Relaxed surfaces of CaMnSi2O6 (C2/c)

Miller indices refer to the conventional cell with roughly a = 10.0 Å, b = 9.2 Å, c = 5.3 Å, beta = 105.5°. A slab's termination, or an adsorbate's site, needn't be the most stable one. Unless it was free, the lattice is the bulk crystal's, which may come from another functional.

A (130) slab (8 Ca, 8 Mn, 48 O and 16 Si atoms), relaxed in r2SCAN+U:
80
Lattice="5.2794 0 0 -1.4275 15.1317 0 0 0 28.7392" pbc="T T F"
O 1.565 14.376 7.577
Ca 1.169 0.291 8.292
O 4.873 1.89 8.34
O 1.956 11.709 8.291
Si 1.963 13.258 8.61
O 3.471 13.663 9.362
Mn 1.211 10.374 9.47
Si 4.36 2.177 9.789
O -0.583 11.268 9.929
O 0.817 13.568 9.892
O 2.85 1.46 10.159
O 4.235 3.699 10.34
Si -0.638 12.83 10.26
O 0.548 8.604 10.362
O 0.203 1.31 10.763
Mn 2.599 4.745 10.775
O 0.987 5.938 11.004
O 2.062 10.939 11.311
Si 1.709 1.643 11.389
Si 0.903 7.478 11.433
Ca 4.039 9.801 11.435
Ca 2.467 14.535 11.652
O -0.986 13.163 11.787
O 1.73 3.19 11.891
Mn -0.057 4.32 12.197
O 2.35 7.879 12.203
O 2.087 0.572 12.5
O 3.44 5.462 12.61
O -0.313 7.682 12.615
Si 1.745 11.343 12.811
Si 3.501 7.001 13.081
O 1.698 12.883 13.226
O 4.42 2.673 13.255
O 0.305 10.595 13.262
Mn -0.135 14 13.529
O 2.951 10.501 13.658
O 3.317 15.125 13.836
Ca 2.558 3.738 14.073
O 0.674 5.087 14.135
Si 4.741 1.52 14.294
Si -0.89 10.866 14.446
O 3.176 7.299 14.604
Ca 1.291 8.648 14.666
O -0.894 12.393 14.903
O 0.9 1.884 15.081
Mn 2.558 13.518 15.21
O 3.545 1.79 15.478
O -0.57 9.713 15.486
O 0.725 14.634 15.512
Si 0.348 5.384 15.659
Si 2.105 1.042 15.928
O 4.162 4.704 16.124
O 0.409 6.923 16.13
O 1.764 11.814 16.239
O 1.499 4.507 16.537
Mn 3.906 8.065 16.543
O 2.12 9.195 16.848
O 3.41 14.354 16.952
Ca -0.044 12.982 17.085
Ca -0.188 2.584 17.304
Si 2.946 4.907 17.306
Si 2.141 10.743 17.349
O 1.788 1.446 17.428
O 2.863 6.447 17.736
Mn 1.251 7.641 17.965
O 3.647 11.075 17.978
O 3.302 3.781 18.377
O -0.385 8.687 18.399
Si 3.061 14.687 18.479
O 1 10.926 18.579
O 4.435 1.116 18.811
O 1.607 13.948 18.847
Si -0.509 10.209 18.95
Mn 2.64 2.01 19.268
O -1.047 13.854 19.377
Si 0.461 14.258 20.128
O 1.895 0.675 20.448
O 4.258 10.496 20.399
Ca 2.682 12.094 20.446
O 0.858 13.14 21.162

A (011) slab (10 Ca, 10 Mn, 60 O and 20 Si atoms), relaxed in r2SCAN+U with the first 36 atoms held:
100
Lattice="9.9561 0 0 -1.3617 10.446 0 0 0 26.1578" pbc="T T F"
O 5.291 2.378 11.125
Ca 3.276 8.666 11.085
O 7.469 4.006 11.237
O 6.788 9.329 11.181
Si 6.838 2.573 11.501
Mn 8.254 7.837 11.549
Si 1.076 2.633 11.609
O 2.623 2.851 11.971
O -0.368 6.108 11.961
Si 1.179 6.326 12.323
Mn 3.957 1.122 12.384
Si 5.373 6.387 12.431
O 4.742 4.953 12.695
Ca 8.935 0.293 12.847
O 6.92 6.581 12.807
O 4.061 10.076 12.751
O 0.147 2.651 13.002
O 1.427 7.864 12.982
O 7.086 2.33 13.156
O 4.444 7.564 13.175
Ca 8.254 4.688 13.31
O 1.81 5.352 13.407
O -1.049 8.847 13.351
O 2.491 0.028 13.463
Si 0.498 9.041 13.727
Mn 3.276 3.859 13.774
Si 4.692 9.101 13.835
O 4.61 2.13 14.187
O 6.239 9.32 14.196
Si 6.157 2.349 14.549
Mn 7.573 7.59 14.609
Si 0.395 2.409 14.657
O 9.72 0.975 14.92
O 1.942 2.603 15.032
O 9.039 6.098 14.976
Ca 2.595 6.761 15.073
O 0.924 3.205 7.611
O 5.925 2.305 8.192
O 5.664 7.376 8.163
Mn 4.281 8.7 8.151
Ca 9.519 1.727 8.462
O 8.198 3.795 8.462
Si 6.656 3.618 8.56
Ca 8.77 8.52 8.598
O 1.277 0.149 8.651
O 7.033 10.212 8.675
Si 1.845 3.613 8.786
O 2.459 5.151 8.836
O 0.236 6.592 8.901
O 2.653 7.863 8.883
O 5.766 4.885 9.014
O 3.108 2.751 9.215
Si 1.774 6.579 9.286
Mn 4.535 1.316 9.366
Si 6.083 6.496 9.409
O 4.591 10.025 9.674
O 7.622 6.729 9.77
Mn 9.018 5.138 9.952
Si 6.19 10.279 10.035
Si 0.326 10.392 10.191
O 0.739 3.588 10.285
O 3.279 0.101 10.555
O -0.206 8.933 10.61
O 7.712 1.381 10.743
Ca 3.977 4.309 10.657
O 5.118 6.67 10.765
O 2.089 6.455 10.95
O 0.79 1.096 11.081
O 6.443 3.885 15.077
O 3.782 8.972 15.208
O 9.476 3.601 15.415
O 0.752 8.758 15.393
Ca 3.256 0.673 15.501
O 6.077 6.494 15.547
O 3.954 4.88 15.602
O 6.493 1.393 15.872
Si 5.545 5.035 15.966
Si -0.319 5.149 16.122
Mn 6.809 10.289 16.206
O 8.205 8.698 16.388
O 1.28 5.403 16.483
Si -0.213 8.932 16.749
Mn 2.697 3.666 16.791
O 4.124 2.23 16.942
Si 4.098 8.848 16.872
O 1.466 0.097 17.144
O 3.217 7.564 17.275
O 5.636 8.835 17.257
O 3.412 10.276 17.321
Si 5.387 1.369 17.371
O 5.956 4.833 17.506
O 8.794 5.216 17.483
Si 0.576 1.364 17.597
Ca 7.057 6.907 17.56
O 8.99 1.187 17.694
Ca 7.669 3.255 17.695
O 1.306 2.677 17.964
Mn 1.588 6.728 18.006
O 0.206 8.052 17.995
O 6.308 1.778 18.546

A (112) slab (10 Ca, 10 Mn, 60 O and 20 Si atoms), relaxed in r2SCAN+U with the first 40 atoms held:
100
Lattice="6.7496 0 0 -2.1912 15.245 0 0 0 27.5278" pbc="T T F"
Si 3.196 14.044 11.839
O 0.077 8.306 12.009
Ca -0.219 14.57 11.96
O 2.239 6.167 12.116
O 0.901 3.97 12.244
O 2.269 1.654 12.273
Si 5.429 7.592 12.254
O 0.046 11.839 12.332
Mn 2.158 8.266 12.428
O 2.046 14.877 12.583
O 2.33 10.466 12.695
Mn 4.409 1.832 12.85
O 4.33 13.504 12.946
Si 1.138 2.507 13.024
O 5.666 6.129 13.034
O 4.297 8.445 13.005
O 4.328 3.931 13.162
O 6.49 1.792 13.269
Ca 4.595 10.774 13.319
Si 1.179 11.3 13.44
Si 4.794 5.135 14.088
Ca 1.379 5.66 14.209
O -0.517 14.642 14.259
O 1.646 12.503 14.366
O 1.676 7.99 14.523
O 0.307 10.305 14.494
Si -1.914 13.927 14.504
O 1.643 2.93 14.581
Mn 1.565 14.602 14.678
O 3.644 5.968 14.832
O 3.928 1.557 14.945
Mn 3.815 8.168 15.1
O 5.928 4.595 15.196
Si 0.544 8.843 15.274
O -1.677 12.465 15.284
O 3.704 14.78 15.255
O 3.734 10.267 15.412
O -0.853 8.128 15.519
Ca 6.193 1.865 15.568
Si 2.777 2.391 15.689
O -0.703 10.85 7.754
Mn 1.211 11.343 7.976
O 1.347 13.362 8.128
O -1.239 14.36 8.071
O 3.408 11.081 8.408
Ca 3.61 13.467 8.616
Si 4.853 10.358 8.66
O 4.813 8.726 8.772
O 2.79 6.844 8.891
Si 0.116 14.155 8.864
O 0.639 2.102 9.725
Ca 0.761 7.596 9.696
Si 3.756 7.797 9.672
O 2.878 0.124 9.776
O 0.914 10.747 9.968
Mn 2.676 2.126 10.102
O -0.388 13.107 10.171
O 0.411 5.483 10.253
O 2.862 4.135 10.437
O 5.106 10.821 10.363
Si 6.22 1.446 10.462
O 2.79 8.805 10.505
Mn 2.818 10.842 10.647
O 4.88 2.209 10.747
Si -0.219 11.588 10.683
O 4.826 7.087 10.762
O 2.858 12.9 10.812
O 4.118 15.138 10.907
Ca 5.058 4.668 10.97
Si 1.676 4.99 11.124
Si 4.297 11.444 16.403
O 1.855 1.296 16.62
Ca 0.915 11.766 16.558
O 3.116 3.534 16.716
Si -0.557 4.846 16.845
O 1.147 9.348 16.766
O 1.094 14.226 16.781
Mn 3.155 5.592 16.881
O 3.183 7.63 17.023
O 3.112 12.299 17.091
Si -0.247 14.988 17.065
O 0.867 5.613 17.165
O -1.187 10.951 17.275
O -0.388 3.327 17.357
Mn 3.297 14.308 17.426
O 5.06 5.688 17.56
O 5.286 1.065 17.752
Ca 5.213 8.839 17.831
O -1.416 14.333 17.803
Si 2.217 8.637 17.856
O 3.184 9.59 18.636
Si 5.857 2.279 18.664
O 1.16 7.708 18.755
Ca 2.364 2.968 18.912
Si 1.12 6.076 18.868
O 2.566 5.354 19.119
O 4.626 3.073 19.4
O 0.463 2.075 19.456
Mn 4.762 5.092 19.552
O -0.073 5.584 19.773
